Relaxed structures from a DFT study of an O dangling bond (backed by one Si) near the interface of SiO2 on Si(001) (model 3)

They can include metastable forms and reference structures, such as a clean host or a free molecule. Learned potentials proposed many of the starting structures, and made any amorphous part.

A periodic cell (H5O69Si133, charge -1), relaxed in r2SCAN:
207
Lattice="10.8886 0 0 0 10.8886 0 0.5359 0.1607 30.0152" pbc="T T T"
O 2.816 8.202 0.15
O 8.305 2.718 0.268
Si 4.398 4.104 0.589
Si 1.661 7.104 0.584
Si 3.94 9.324 0.608
Si 1.282 1.299 0.692
Si 9.147 9.107 0.735
Si 7.246 1.565 0.788
Si 7.452 7.389 0.77
Si 9.404 3.797 0.859
Si 2.823 5.41 1.824
Si 5.576 8.22 1.94
Si 2.828 0.046 1.95
Si 5.658 2.777 2.046
Si 8.298 5.532 1.993
Si 0.093 8.205 1.959
Si 8.307 10.847 2.099
Si 0.042 2.627 2.165
Si 4.22 1.39 3.323
Si 1.49 4.094 3.309
Si 4.218 6.764 3.251
Si 1.456 9.574 3.332
Si 6.959 4.167 3.405
Si 9.712 6.799 3.379
Si 6.843 9.571 3.409
Si 9.636 1.273 3.517
Si 2.849 8.157 4.626
Si 2.85 2.743 4.688
Si 0.163 5.436 4.731
Si 5.544 5.476 4.727
Si 8.278 8.173 4.694
Si 5.529 0.047 4.761
Si 8.286 2.742 4.754
Si 0.146 10.849 4.813
Si 1.501 1.379 6.09
Si 6.911 1.397 6.11
Si 4.199 4.098 6.079
Si 9.677 4.08 6.095
Si 1.517 6.821 6.062
Si 6.925 6.827 6.082
Si 4.171 9.52 6.058
Si 9.629 9.502 6.112
Si 8.294 5.445 7.428
Si 2.854 5.462 7.449
Si 11.015 8.148 7.437
Si 5.554 8.189 7.437
Si 2.836 10.887 7.439
Si 0.134 2.719 7.465
Si 5.557 2.752 7.456
Si 8.281 10.903 7.453
Si 4.195 1.375 8.786
Si 9.647 1.364 8.832
Si 1.498 4.085 8.809
Si 6.939 4.098 8.813
Si 4.215 6.823 8.824
Si 9.662 6.787 8.796
Si 1.468 9.527 8.802
Si 6.905 9.552 8.81
Si 8.281 8.154 10.122
Si 2.865 2.728 10.172
Si 8.283 2.734 10.195
Si 11.017 5.425 10.162
Si 5.589 5.457 10.178
Si 2.834 8.186 10.177
Si 5.54 10.933 10.159
Si 11.01 10.877 10.181
Si 1.508 1.356 11.522
Si 6.87 1.399 11.55
Si 4.239 4.089 11.541
Si 1.493 6.774 11.522
Si 6.956 6.816 11.538
Si 9.616 9.495 11.497
Si 4.183 9.588 11.527
Si 9.668 4.088 11.553
Si 10.95 8.087 12.838
Si 5.572 8.223 12.822
Si 8.206 10.843 12.815
Si 11.049 2.707 12.87
Si 2.899 5.45 12.897
Si 8.314 5.454 12.929
Si 5.559 2.775 12.992
Si 2.842 10.925 12.953
Si 9.588 1.31 14.08
Si 1.421 9.435 14.135
Si 1.554 4.055 14.237
Si 4.274 6.889 14.21
Si 9.656 6.79 14.343
Si 6.882 9.524 14.264
Si 4.196 1.411 14.385
Si 6.965 4.158 14.357
Si 10.878 10.753 15.4
Si 8.377 2.676 15.55
Si 2.807 8.174 15.523
Si 11.093 5.384 15.605
Si 5.759 5.76 15.66
Si 8.257 8.194 15.654
Si 5.575 10.903 15.682
Si 3.039 2.971 15.765
O 1.06 0.898 16.088
Si 10.115 3.636 16.809
Si 7.256 1.152 16.942
Si 4.211 4.627 16.875
Si 1.782 6.564 16.901
Si 3.995 9.63 16.891
Si 9.401 9.758 16.925
Si 0.827 1.992 17.271
O 2.341 2.597 17.253
Si 6.907 7.127 17.266
O 3.007 5.611 17.422
O 8.337 10.905 17.438
H 3.079 10.566 17.599
O 5.012 4.002 18.138
O 6.736 1.992 18.233
H 9.7 4.027 18.165
O 1.065 7.221 18.201
O 9.98 8.987 18.246
Si 5.366 8.532 18.389
O 11.195 1.17 18.553
Si 6.295 3.4 18.909
O 7.546 4.447 18.892
O 9.553 6.429 18.934
Si 10.61 7.67 18.972
Si 7.982 6.005 19.142
O 5.988 9.81 19.225
O 4.744 7.507 19.509
Si 10.947 1.226 20.167
O 5.835 3.132 20.405
O 9.341 1.129 20.489
O 11.025 8.101 20.465
O 4.693 0.79 20.729
O 0.695 2.584 20.668
O 7.727 6.295 20.726
Si 5.649 10.391 20.717
O 0.713 10.733 20.74
O 3.248 2.944 21.015
Si 4.524 7.654 21.125
Si 4.689 2.336 21.249
O 1.591 4.908 21.414
Si 10.951 9.416 21.417
O 7.054 10.825 21.361
O 3.011 7.226 21.46
O 4.881 9.195 21.507
Si 8.605 0.226 21.626
Si 1.772 3.259 21.743
O 9.374 9.691 21.691
O 5.527 6.703 21.948
Si 6.998 6.101 22.176
Si 2.331 6.002 22.312
O 6.955 4.553 22.654
O 5.265 2.455 22.765
O 0.817 9.13 22.804
O 8.731 0.974 23.042
O 3.55 5.275 23.087
O 1.629 2.824 23.209
O 7.711 6.961 23.354
O 1.39 6.663 23.454
Si 6.193 3.471 23.611
Si 0.692 8.013 23.962
O 10.038 7.696 24.246
Si 8.114 1.223 24.501
O 7.234 2.577 24.473
Si 3.937 5.144 24.628
O 5.31 4.296 24.685
Si 8.592 7.199 24.689
O 7.22 10.813 24.937
O 4.199 6.629 25.236
O 1.34 8.576 25.319
O 2.748 4.449 25.44
O 9.351 1.424 25.52
O 8.703 5.795 25.511
O 7.981 8.357 25.661
O 5.47 8.882 25.773
H 2.84 10.557 25.848
Si 6.934 9.565 25.932
O 0.785 2.696 26.18
Si 4.593 7.662 26.401
Si 2.162 9.399 26.434
Si 10.193 2.232 26.626
Si 2.068 3.579 26.582
O 9.362 3.589 26.993
Si 8.999 5.172 26.974
O 3.271 8.355 27.046
O 3.195 2.604 27.232
O 5.39 4.129 27.415
O 7.009 10.176 27.446
O 5.436 6.823 27.525
O 10.248 6.005 27.628
O 1.138 9.933 27.584
O 5.423 1.429 27.732
O 1.665 4.656 27.733
O 10.374 1.175 27.866
O 7.665 5.384 27.867
Si 4.612 2.81 27.959
Si 6.072 5.442 28.09
Si 6.189 0.215 28.484
Si 0.596 5.509 28.558
Si 11.042 10.758 28.561
O 9.927 9.737 29.177
O 1.381 6.737 29.274
O 5.12 10.174 29.284
H 7.705 7.302 29.354
O 7.221 0.906 29.515
O 4.415 3.109 29.553
H 2.34 2.392 29.704
O 10.847 4.527 29.665
O 5.781 5.354 29.699
O 0.949 0.333 29.896

A periodic cell (H5O69Si133, charge -1), relaxed in r2SCAN:
207
Lattice="10.8886 0 0 0 10.8886 0 0.5359 0.1607 30.0152" pbc="T T T"
O 8.324 2.716 0.247
O 2.829 8.197 0.15
Si 4.416 4.105 0.605
Si 1.674 7.1 0.587
Si 3.95 9.32 0.609
Si 1.304 1.283 0.682
Si 9.162 9.115 0.722
Si 7.257 1.571 0.773
Si 9.44 3.784 0.831
Si 7.471 7.388 0.753
Si 2.834 5.409 1.83
Si 5.591 8.213 1.93
Si 2.844 0.042 1.954
Si 8.329 5.528 1.965
Si 0.105 8.211 1.953
Si 5.68 2.778 2.05
Si 8.312 10.849 2.089
Si 0.05 2.606 2.156
Si 4.23 6.766 3.249
Si 4.234 1.391 3.322
Si 1.495 4.084 3.301
Si 1.466 9.575 3.332
Si 6.985 4.173 3.394
Si 9.723 6.8 3.368
Si 6.85 9.57 3.4
Si 9.638 1.27 3.515
Si 2.859 8.158 4.624
Si 2.859 2.743 4.685
Si 0.17 5.433 4.723
Si 5.56 5.476 4.719
Si 8.286 8.173 4.687
Si 5.538 0.045 4.758
Si 8.296 2.745 4.753
Si 0.152 10.849 4.81
Si 1.506 1.382 6.087
Si 6.917 1.399 6.106
Si 4.21 4.101 6.071
Si 9.684 4.083 6.093
Si 1.523 6.819 6.056
Si 6.932 6.83 6.079
Si 4.177 9.523 6.057
Si 9.634 9.502 6.107
Si 8.298 5.448 7.426
Si 2.861 5.464 7.444
Si 11.02 8.147 7.432
Si 5.559 8.191 7.436
Si 2.839 10.889 7.438
Si 8.286 10.905 7.449
Si 0.139 2.722 7.463
Si 5.561 2.754 7.452
Si 4.196 1.38 8.784
Si 9.649 1.367 8.83
Si 1.503 4.09 8.806
Si 6.939 4.102 8.811
Si 4.216 6.826 8.823
Si 9.665 6.791 8.794
Si 1.468 9.53 8.798
Si 6.908 9.557 8.808
Si 8.283 8.159 10.12
Si 2.864 2.733 10.17
Si 8.281 2.737 10.193
Si 11.02 5.43 10.159
Si 5.589 5.461 10.177
Si 2.832 8.19 10.176
Si 5.54 10.938 10.156
Si 11.009 10.88 10.18
Si 1.505 1.362 11.52
Si 4.236 4.093 11.541
Si 9.665 4.096 11.548
Si 1.488 6.782 11.523
Si 6.954 6.824 11.536
Si 9.613 9.502 11.501
Si 4.18 9.596 11.523
Si 6.869 1.402 11.551
Si 10.944 8.095 12.844
Si 5.571 8.235 12.817
Si 8.201 10.847 12.822
Si 11.039 2.711 12.866
Si 2.896 5.459 12.894
Si 8.311 5.461 12.926
Si 5.553 2.777 12.993
Si 2.838 10.931 12.951
Si 9.579 1.319 14.088
Si 1.416 9.448 14.137
Si 1.54 4.063 14.225
Si 4.273 6.902 14.202
Si 6.958 4.165 14.35
Si 9.639 6.803 14.349
Si 6.869 9.534 14.275
Si 4.191 1.411 14.389
Si 10.863 10.753 15.407
Si 2.811 8.188 15.517
Si 8.356 2.683 15.556
Si 11.084 5.395 15.597
Si 5.759 5.772 15.647
Si 3.026 2.982 15.747
Si 8.223 8.193 15.673
Si 5.562 10.908 15.704
O 1.037 0.887 16.124
Si 10.096 3.652 16.799
Si 4.203 4.639 16.841
Si 1.779 6.576 16.88
Si 3.991 9.626 16.917
Si 9.376 9.759 16.926
Si 7.239 1.166 16.967
O 2.327 2.619 17.24
Si 0.813 2.016 17.268
Si 6.875 7.119 17.293
O 3.003 5.619 17.393
O 8.331 10.923 17.448
H 3.059 10.566 17.601
O 5.01 3.998 18.089
H 9.681 4.037 18.159
O 1.056 7.254 18.159
O 9.962 9.001 18.249
O 6.73 1.996 18.275
Si 5.315 8.498 18.448
O 11.215 1.243 18.595
Si 6.257 3.411 18.92
O 7.517 4.449 18.947
O 9.56 6.434 18.919
Si 10.613 7.681 18.958
Si 7.989 6.009 19.154
O 5.989 9.76 19.271
O 4.644 7.508 19.557
Si 10.912 1.247 20.188
O 5.693 3.17 20.39
O 11.062 8.129 20.435
O 9.311 1.121 20.496
O 2.025 5.076 20.74
O 7.782 6.32 20.737
O 4.728 0.76 20.756
O 0.587 2.631 20.761
Si 5.648 10.332 20.766
O 0.712 10.784 20.78
O 3.129 2.696 21.174
Si 4.44 7.62 21.199
Si 4.665 2.29 21.286
Si 1.764 3.575 21.373
Si 10.978 9.418 21.412
O 7.053 10.777 21.414
Si 8.606 0.187 21.636
O 2.979 7.21 21.638
O 4.852 9.172 21.558
O 9.391 9.665 21.664
O 5.561 6.706 21.922
Si 7.017 6.111 22.168
Si 2.253 5.759 22.297
O 6.997 4.543 22.606
O 5.263 2.474 22.783
O 1.466 4.164 22.821
O 0.833 9.143 22.803
O 8.781 0.93 23.053
O 3.655 5.296 23.064
O 1.278 6.59 23.347
O 7.718 6.949 23.369
Si 6.237 3.491 23.593
Si 0.707 7.96 23.905
O 10.035 7.76 24.244
O 7.273 2.568 24.432
Si 8.134 1.206 24.497
Si 3.993 5.136 24.599
O 5.405 4.339 24.686
Si 8.612 7.213 24.689
O 7.227 10.81 24.94
O 4.168 6.594 25.294
O 1.404 8.472 25.271
O 2.842 4.309 25.368
O 9.369 1.427 25.519
O 8.749 5.81 25.514
O 7.979 8.352 25.674
O 5.469 8.868 25.765
H 2.807 10.52 25.786
Si 6.929 9.557 25.931
O 0.808 2.696 26.11
Si 4.591 7.657 26.415
Si 2.154 9.353 26.388
Si 10.22 2.242 26.614
Si 2.085 3.585 26.557
O 9.409 3.606 26.987
Si 9.004 5.182 26.977
O 3.281 8.371 27.061
O 3.147 2.607 27.306
O 5.338 4.14 27.424
O 6.994 10.182 27.441
O 5.444 6.837 27.547
O 1.101 9.902 27.51
O 1.642 4.731 27.615
O 5.404 1.436 27.73
O 10.21 6.03 27.69
O 7.646 5.348 27.839
O 10.426 1.196 27.855
Si 4.591 2.811 27.985
Si 6.06 5.439 28.09
Si 6.181 0.224 28.48
Si 0.601 5.516 28.544
Si 11.071 10.752 28.528
O 9.942 9.763 29.17
O 1.399 6.723 29.278
H 7.722 7.3 29.338
O 5.12 10.184 29.289
O 7.22 0.922 29.499
O 4.433 3.099 29.583
O 10.918 4.473 29.637
H 2.354 2.414 29.728
O 5.794 5.348 29.704
O 1.029 0.307 29.838

A periodic cell (H5O69Si133, charge +1), relaxed in r2SCAN:
207
Lattice="10.8886 0 0 0 10.8886 0 0.5359 0.1607 30.0152" pbc="T T T"
O 2.813 8.201 0.151
O 8.316 2.71 0.267
Si 4.397 4.102 0.564
Si 1.655 7.104 0.558
Si 3.941 9.323 0.586
Si 1.276 1.286 0.662
Si 7.445 7.375 0.739
Si 9.136 9.1 0.702
Si 7.247 1.561 0.756
Si 9.42 3.793 0.834
Si 2.825 5.41 1.824
Si 2.827 0.045 1.942
Si 5.579 8.211 1.93
Si 5.657 2.774 2.037
Si 8.298 5.528 1.981
Si 0.084 8.209 1.952
Si 8.308 10.839 2.091
Si 0.06 2.624 2.155
Si 4.216 6.765 3.233
Si 4.222 1.386 3.306
Si 1.492 4.095 3.299
Si 1.456 9.572 3.311
Si 6.959 4.163 3.383
Si 9.711 6.797 3.364
Si 6.843 9.565 3.393
Si 9.637 1.277 3.489
Si 2.85 8.157 4.629
Si 2.853 2.741 4.688
Si 0.164 5.436 4.729
Si 5.547 5.479 4.724
Si 8.279 8.17 4.696
Si 5.53 0.045 4.756
Si 8.287 2.741 4.753
Si 0.146 10.846 4.806
Si 4.174 9.521 6.049
Si 1.5 1.377 6.077
Si 6.913 1.392 6.099
Si 4.204 4.099 6.066
Si 9.679 4.081 6.084
Si 1.517 6.818 6.054
Si 6.925 6.825 6.076
Si 9.631 9.502 6.102
Si 8.297 5.443 7.434
Si 0.133 8.147 7.443
Si 5.554 8.189 7.443
Si 2.838 10.885 7.444
Si 0.135 2.717 7.468
Si 5.562 2.751 7.46
Si 2.858 5.46 7.454
Si 8.283 10.902 7.459
Si 4.195 1.377 8.781
Si 9.648 1.364 8.829
Si 1.501 4.083 8.804
Si 6.94 4.098 8.811
Si 4.215 6.822 8.821
Si 9.663 6.788 8.793
Si 1.471 9.528 8.8
Si 6.906 9.552 8.808
Si 8.282 8.154 10.132
Si 2.868 2.729 10.183
Si 8.285 2.734 10.207
Si 11.021 5.425 10.17
Si 5.592 5.458 10.189
Si 2.836 8.185 10.19
Si 5.541 10.933 10.169
Si 11.012 10.878 10.191
Si 1.508 1.358 11.524
Si 4.239 4.092 11.545
Si 1.493 6.775 11.525
Si 6.956 6.818 11.543
Si 9.616 9.498 11.501
Si 4.183 9.591 11.531
Si 6.868 1.405 11.553
Si 9.668 4.092 11.556
Si 10.951 8.088 12.85
Si 5.574 8.225 12.839
Si 8.206 10.845 12.826
Si 11.052 2.708 12.888
Si 2.899 5.452 12.911
Si 8.317 5.456 12.945
Si 5.559 2.779 13.008
Si 2.843 10.928 12.966
Si 9.581 1.319 14.086
Si 1.421 9.441 14.14
Si 1.552 4.061 14.247
Si 4.269 6.893 14.22
Si 6.881 9.53 14.275
Si 4.193 1.416 14.392
Si 6.963 4.164 14.367
Si 9.657 6.795 14.354
Si 10.876 10.757 15.413
Si 2.805 8.18 15.539
Si 8.377 2.68 15.568
Si 11.092 5.388 15.625
Si 5.759 5.77 15.675
Si 8.258 8.201 15.67
Si 5.573 10.909 15.696
Si 3.042 2.979 15.784
O 1.055 0.917 16.076
Si 10.111 3.643 16.827
Si 4.212 4.636 16.896
Si 1.78 6.572 16.921
Si 3.993 9.639 16.9
Si 9.402 9.763 16.947
Si 7.253 1.156 16.959
Si 0.824 1.993 17.277
O 2.338 2.6 17.262
Si 6.909 7.133 17.276
O 3.005 5.618 17.434
O 8.334 10.909 17.447
H 3.073 10.573 17.609
O 6.732 1.999 18.243
O 5.012 4.009 18.153
H 9.704 4.027 18.188
O 1.065 7.231 18.216
O 9.982 8.995 18.262
Si 5.364 8.539 18.403
O 11.193 1.158 18.548
Si 6.297 3.407 18.923
O 7.546 4.454 18.897
O 9.553 6.433 18.933
Si 10.608 7.674 18.991
Si 7.986 6.01 19.153
O 5.977 9.821 19.232
O 4.741 7.507 19.511
Si 10.935 1.21 20.161
O 5.834 3.133 20.417
O 9.334 1.123 20.484
O 11.022 8.1 20.483
O 0.683 2.58 20.656
O 7.726 6.311 20.73
Si 5.646 10.39 20.734
O 0.714 10.733 20.749
O 4.688 0.79 20.754
O 3.247 2.941 21.019
Si 4.524 7.649 21.13
Si 4.696 2.336 21.264
O 1.578 4.915 21.406
Si 10.952 9.417 21.434
O 7.052 10.823 21.37
O 3.007 7.225 21.458
O 4.885 9.187 21.516
Si 8.603 0.227 21.634
Si 1.768 3.279 21.679
O 9.377 9.696 21.708
O 5.514 6.68 21.945
Si 6.995 6.1 22.177
Si 2.326 6.011 22.311
O 6.973 4.548 22.643
O 5.247 2.477 22.783
O 0.826 9.133 22.817
O 8.732 0.993 23.039
O 3.529 5.25 23.078
O 1.596 2.821 23.165
O 7.691 6.966 23.357
O 1.382 6.656 23.453
Si 6.203 3.486 23.614
Si 0.684 8.008 23.967
O 10.029 7.689 24.229
Si 8.106 1.224 24.498
O 7.228 2.58 24.481
Si 3.935 5.142 24.619
O 5.333 4.338 24.678
Si 8.585 7.199 24.682
O 7.212 10.81 24.921
O 4.146 6.628 25.236
O 1.322 8.554 25.336
O 2.763 4.386 25.406
O 9.338 1.417 25.528
O 8.698 5.792 25.503
O 7.982 8.356 25.66
O 5.466 8.87 25.746
H 2.813 10.559 25.816
Si 6.926 9.558 25.909
O 0.774 2.689 26.157
Si 4.577 7.666 26.384
Si 2.154 9.401 26.423
Si 10.183 2.232 26.621
Si 2.058 3.567 26.567
O 9.364 3.593 26.997
Si 8.984 5.172 26.965
O 3.274 8.377 27.048
O 3.161 2.591 27.255
O 5.354 4.128 27.408
O 6.996 10.169 27.428
O 5.422 6.823 27.508
O 10.218 6.014 27.641
O 1.143 9.942 27.586
O 5.411 1.43 27.723
O 1.65 4.677 27.686
O 10.375 1.188 27.874
O 7.645 5.369 27.856
Si 4.59 2.803 27.951
Si 6.052 5.441 28.064
Si 6.184 0.214 28.457
Si 0.587 5.514 28.53
Si 11.034 10.759 28.547
O 9.912 9.733 29.155
O 1.38 6.737 29.257
H 7.69 7.286 29.328
O 5.12 10.178 29.277
O 7.219 0.904 29.494
O 4.406 3.097 29.555
H 2.327 2.366 29.66
O 10.871 4.524 29.655
O 5.767 5.357 29.683
O 0.919 0.314 29.911

A periodic cell (H5O69Si133, net moment 1 μB), relaxed in r2SCAN:
207
Lattice="10.8886 0 0 0 10.8886 0 0.5359 0.1607 30.0152" pbc="T T T"
O 2.814 8.199 0.15
O 8.313 2.711 0.263
Si 4.397 4.103 0.589
Si 1.657 7.104 0.579
Si 3.939 9.321 0.603
Si 1.282 1.292 0.686
Si 9.142 9.102 0.725
Si 7.247 1.563 0.772
Si 9.417 3.79 0.844
Si 7.45 7.381 0.758
Si 2.823 5.41 1.83
Si 5.578 8.214 1.937
Si 2.83 0.044 1.951
Si 5.663 2.776 2.045
Si 8.305 5.528 1.984
Si 0.09 8.208 1.96
Si 8.306 10.844 2.096
Si 0.05 2.624 2.165
Si 4.218 6.764 3.247
Si 4.224 1.388 3.318
Si 1.491 4.093 3.309
Si 1.457 9.573 3.327
Si 6.966 4.165 3.396
Si 9.713 6.797 3.374
Si 6.843 9.568 3.403
Si 9.635 1.274 3.507
Si 2.852 8.157 4.63
Si 2.854 2.742 4.69
Si 0.165 5.437 4.733
Si 5.549 5.476 4.726
Si 8.28 8.172 4.695
Si 5.531 0.046 4.761
Si 8.289 2.742 4.756
Si 0.147 10.849 4.812
Si 1.503 1.378 6.086
Si 6.914 1.395 6.106
Si 4.205 4.099 6.074
Si 9.681 4.08 6.093
Si 1.52 6.819 6.061
Si 6.928 6.826 6.081
Si 4.175 9.521 6.056
Si 9.632 9.501 6.109
Si 8.298 5.445 7.432
Si 0.132 8.148 7.44
Si 5.557 8.189 7.44
Si 2.839 10.887 7.443
Si 0.138 2.719 7.467
Si 5.562 2.752 7.458
Si 2.859 5.462 7.452
Si 8.285 10.903 7.456
Si 4.199 1.376 8.785
Si 9.651 1.364 8.831
Si 1.503 4.084 8.808
Si 6.943 4.098 8.813
Si 4.218 6.823 8.824
Si 9.666 6.788 8.795
Si 1.472 9.528 8.802
Si 6.909 9.552 8.81
Si 8.285 8.155 10.126
Si 2.87 2.73 10.176
Si 8.287 2.735 10.199
Si 11.023 5.427 10.165
Si 5.594 5.458 10.182
Si 2.838 8.187 10.182
Si 5.544 10.934 10.162
Si 11.015 10.879 10.185
Si 1.514 1.357 11.523
Si 4.243 4.091 11.543
Si 1.498 6.775 11.523
Si 6.96 6.817 11.539
Si 9.62 9.497 11.498
Si 4.188 9.59 11.529
Si 6.875 1.401 11.551
Si 9.673 4.09 11.553
Si 10.955 8.089 12.841
Si 5.577 8.224 12.826
Si 8.211 10.845 12.818
Si 11.055 2.709 12.874
Si 2.904 5.452 12.901
Si 8.32 5.455 12.933
Si 5.563 2.777 12.996
Si 2.847 10.927 12.958
Si 9.594 1.313 14.081
Si 1.427 9.437 14.136
Si 1.559 4.057 14.238
Si 4.278 6.891 14.213
Si 9.661 6.792 14.345
Si 6.887 9.527 14.266
Si 4.201 1.413 14.388
Si 6.969 4.161 14.358
Si 10.883 10.753 15.403
Si 2.812 8.177 15.528
Si 8.381 2.677 15.55
Si 11.098 5.388 15.608
Si 5.764 5.764 15.663
Si 8.261 8.197 15.657
Si 5.58 10.905 15.686
Si 3.046 2.976 15.768
O 1.064 0.897 16.095
Si 10.115 3.641 16.807
Si 7.262 1.152 16.943
Si 4.217 4.632 16.88
Si 1.788 6.567 16.905
Si 3.999 9.635 16.895
Si 9.405 9.758 16.928
Si 0.829 1.999 17.265
O 2.344 2.604 17.255
Si 6.911 7.132 17.267
O 3.012 5.613 17.428
O 8.344 10.908 17.442
H 3.082 10.57 17.605
O 5.015 4.005 18.146
O 6.743 1.995 18.234
H 9.707 4.025 18.169
O 1.071 7.221 18.206
O 9.987 8.992 18.251
Si 5.37 8.537 18.393
O 11.206 1.19 18.561
Si 6.304 3.404 18.906
O 7.552 4.452 18.896
O 9.557 6.43 18.934
Si 10.614 7.671 18.972
Si 7.985 6.013 19.14
O 5.988 9.815 19.235
O 4.751 7.509 19.515
Si 10.934 1.214 20.164
O 5.844 3.127 20.404
O 9.334 1.13 20.49
O 11.03 8.098 20.468
O 4.685 0.788 20.747
O 0.674 2.575 20.701
O 7.726 6.31 20.723
Si 5.649 10.391 20.727
O 0.709 10.734 20.747
O 3.257 2.95 21.008
Si 4.535 7.653 21.13
Si 4.706 2.336 21.248
O 1.591 4.922 21.407
Si 10.945 9.411 21.418
O 7.047 10.84 21.375
O 3.018 7.232 21.467
O 4.892 9.191 21.521
Si 8.602 0.224 21.631
Si 1.786 3.29 21.671
O 9.367 9.687 21.683
O 5.521 6.685 21.954
Si 7.004 6.101 22.172
Si 2.333 6.02 22.315
O 6.976 4.548 22.638
O 5.246 2.481 22.771
O 0.811 9.134 22.808
O 8.748 0.97 23.047
O 3.525 5.247 23.088
O 1.622 2.825 23.166
O 1.378 6.663 23.449
O 7.706 6.96 23.355
Si 6.206 3.483 23.606
Si 0.683 8.016 23.966
O 10.031 7.695 24.245
Si 8.111 1.216 24.501
O 7.233 2.572 24.463
Si 3.938 5.135 24.63
O 5.338 4.332 24.674
Si 8.586 7.197 24.69
O 7.212 10.807 24.927
O 4.147 6.62 25.246
O 1.337 8.571 25.321
O 2.767 4.368 25.406
O 9.342 1.422 25.528
O 8.701 5.793 25.511
O 7.976 8.355 25.661
O 5.462 8.866 25.751
H 2.827 10.563 25.835
Si 6.921 9.559 25.921
O 0.774 2.693 26.168
Si 4.576 7.662 26.396
Si 2.156 9.405 26.432
Si 10.183 2.232 26.633
Si 2.059 3.57 26.584
O 9.36 3.593 26.997
Si 8.984 5.173 26.977
O 3.268 8.37 27.049
O 3.161 2.594 27.272
O 5.351 4.129 27.412
O 6.989 10.172 27.435
O 5.422 6.821 27.515
O 10.219 6.013 27.649
O 1.132 9.941 27.579
O 5.409 1.429 27.729
O 1.652 4.694 27.683
O 10.372 1.183 27.875
O 7.641 5.369 27.857
Si 4.592 2.804 27.969
Si 6.049 5.438 28.081
Si 6.18 0.215 28.476
Si 0.587 5.515 28.548
Si 11.037 10.759 28.561
O 9.92 9.736 29.171
O 1.376 6.735 29.273
H 7.699 7.296 29.343
O 5.116 10.175 29.284
O 7.219 0.908 29.5
O 4.414 3.1 29.567
H 2.334 2.383 29.694
O 10.87 4.506 29.65
O 5.766 5.355 29.693
O 0.942 0.325 29.902
